Hexagonal Al4SbPS3 from first principles

Al4SbPS3 was modelled from Al4P2S3 (P-6m2; itself a randomly generated crystal) by replacing 50% of the P by As in an ordered pattern, then replacing As by Sb.

Method
The geometry is from PBE (VASP, 520 eV cutoff) under symmetry constraints. Values from the machine-learned potential PET-OMAD-S, r2SCAN (our DFT code) and PBEsol (our DFT code) follow a separate relaxation.

Computing times, on virtual CPUs of a shared Intel Xeon (Granite Rapids) server
Method | k-points | One run
PBE (VASP) | 5×5×9 | not given
PBEsol (our DFT code) | 5×5×9 | 29 s on 1 CPU
r2SCAN (our DFT code) | 5×5×9 | 49 s on 1 CPU
PET-OMAD-S | n/a | under 1 s on 1 CPU
One run is the wall time to compute the 9-atom cell from scratch, at fixed geometry with those k-points, plus any analysis of its bands, orbitals and charges, which differs between methods.

A machine-learned potential finds that this structure, once disturbed, distorts and gains at least 87 meV per atom. The formation energy's elemental references include orthorhombic P and the S8 molecule.

Properties
Property | PBE | PET-OMAD-S | r2SCAN | PBEsol
Formation energy (eV/atom) | −0.328 | −0.378 | −0.434 | −0.371
Volume per atom (Å³) | 21.10 | 20.38 | 20.69 | 20.49

It has no band gap in PBE.

Stability
At 0 K, PET-OMAD-S finds it unstable against strain.

Structure
The crystal is hexagonal (P-6m2). Its primitive cell in POSCAR format:
Al4SbPS3
1.0
7.6688 0 0
-3.8344 6.6414 0
0 0 3.7284
Al Sb P S
4 1 1 3
Direct
0.844 0.156 0.5
0.3333 0.6667 0
0.3119 0.156 0.5
0.844 0.6881 0.5
0 0 0
0.6667 0.3333 0.5
0.5924 0.7962 0.5
0.2038 0.4076 0.5
0.2038 0.7962 0.5